Relaxed crystal structures

LiAl7 (Fm-3m), relaxed in r2SCAN:
{"group": "Fm-3m", "cell": {"a": 8.002}, "sites": [["Li", "4a", 0, 0, 0], ["Al", "4b", 0.5, 0.5, 0.5], ["Al", "24d", 0, 0.25, 0.25]]}

CoBe7 (Fm-3m), relaxed in r2SCAN:
{"group": "Fm-3m", "cell": {"a": 6.405}, "sites": [["Co", "4a", 0, 0, 0], ["Be", "4b", 0.5, 0.5, 0.5], ["Be", "24d", 0, 0.25, 0.25]]}

NiBe7 (Fm-3m), relaxed in r2SCAN:
{"group": "Fm-3m", "cell": {"a": 6.405}, "sites": [["Ni", "4a", 0, 0, 0], ["Be", "4b", 0.5, 0.5, 0.5], ["Be", "24d", 0, 0.25, 0.25]]}

Be7B (Fm-3m), relaxed in PBEsol:
{"group": "Fm-3m", "cell": {"a": 6.236}, "sites": [["B", "4a", 0, 0, 0], ["Be", "4b", 0.5, 0.5, 0.5], ["Be", "24d", 0, 0.25, 0.25]]}

CrBe7 (Fm-3m), relaxed in r2SCAN:
{"group": "Fm-3m", "cell": {"a": 6.503}, "sites": [["Cr", "4a", 0, 0, 0], ["Be", "4b", 0.5, 0.5, 0.5], ["Be", "24d", 0, 0.25, 0.25]]}

CoNiBe6 (Fm-3m), relaxed in r2SCAN:
{"group": "Fm-3m", "cell": {"a": 6.442}, "sites": [["Ni", "4a", 0, 0, 0], ["Co", "4b", 0.5, 0.5, 0.5], ["Be", "24d", 0, 0.25, 0.25]]}

CoCuBe6 (Fm-3m), relaxed in r2SCAN:
{"group": "Fm-3m", "cell": {"a": 6.502}, "sites": [["Cu", "4a", 0, 0, 0], ["Co", "4b", 0.5, 0.5, 0.5], ["Be", "24d", 0, 0.25, 0.25]]}

NiRhBe6 (Fm-3m), relaxed in r2SCAN:
{"group": "Fm-3m", "cell": {"a": 6.61}, "sites": [["Ni", "4a", 0, 0, 0], ["Rh", "4b", 0.5, 0.5, 0.5], ["Be", "24d", 0, 0.25, 0.25]]}

LiTiAl6 (Fm-3m), relaxed in r2SCAN:
{"group": "Fm-3m", "cell": {"a": 7.933}, "sites": [["Li", "4a", 0, 0, 0], ["Ti", "4b", 0.5, 0.5, 0.5], ["Al", "24d", 0, 0.25, 0.25]]}

BeAl7 (Fm-3m), relaxed in r2SCAN:
{"group": "Fm-3m", "cell": {"a": 7.85}, "sites": [["Be", "4a", 0, 0, 0], ["Al", "4b", 0.5, 0.5, 0.5], ["Al", "24d", 0, 0.25, 0.25]]}

NiCuBe6 (Fm-3m), relaxed in r2SCAN:
{"group": "Fm-3m", "cell": {"a": 6.503}, "sites": [["Ni", "4a", 0, 0, 0], ["Cu", "4b", 0.5, 0.5, 0.5], ["Be", "24d", 0, 0.25, 0.25]]}

FeCoBe6 (Fm-3m), relaxed in r2SCAN:
{"group": "Fm-3m", "cell": {"a": 6.491}, "sites": [["Fe", "4a", 0, 0, 0], ["Co", "4b", 0.5, 0.5, 0.5], ["Be", "24d", 0, 0.25, 0.25]]}

MgAl7 (Fm-3m), relaxed in r2SCAN:
{"group": "Fm-3m", "cell": {"a": 8.095}, "sites": [["Mg", "4a", 0, 0, 0], ["Al", "4b", 0.5, 0.5, 0.5], ["Al", "24d", 0, 0.25, 0.25]]}

Al7Si (Fm-3m), relaxed in r2SCAN:
{"group": "Fm-3m", "cell": {"a": 7.933}, "sites": [["Si", "4a", 0, 0, 0], ["Al", "4b", 0.5, 0.5, 0.5], ["Al", "24d", 0, 0.25, 0.25]]}

LiMgAl6 (Fm-3m), relaxed in PBEsol:
{"group": "Fm-3m", "cell": {"a": 8.129}, "sites": [["Li", "4a", 0, 0, 0], ["Mg", "4b", 0.5, 0.5, 0.5], ["Al", "24d", 0, 0.25, 0.25]]}

ScTiAl6 (Fm-3m), relaxed in r2SCAN:
{"group": "Fm-3m", "cell": {"a": 8.039}, "sites": [["Sc", "4a", 0, 0, 0], ["Ti", "4b", 0.5, 0.5, 0.5], ["Al", "24d", 0, 0.25, 0.25]]}

LiAl7 (P4/mmm), relaxed in r2SCAN:
{"group": "P4/mmm", "cell": {"a": 3.997, "c": 8}, "sites": [["Li", "1a", 0, 0, 0], ["Al", "1b", 0, 0, 0.5], ["Al", "1c", 0.5, 0.5, 0], ["Al", "1d", 0.5, 0.5, 0.5], ["Al", "4i", 0, 0.5, 0.2483]]}

LiAl7 (P4/mmm), relaxed in r2SCAN:
{"group": "P4/mmm", "cell": {"a": 5.642, "c": 4.025}, "sites": [["Li", "1a", 0, 0, 0], ["Al", "1c", 0.5, 0.5, 0], ["Al", "2f", 0, 0.5, 0], ["Al", "4k", 0.2495, 0.2495, 0.5]]}
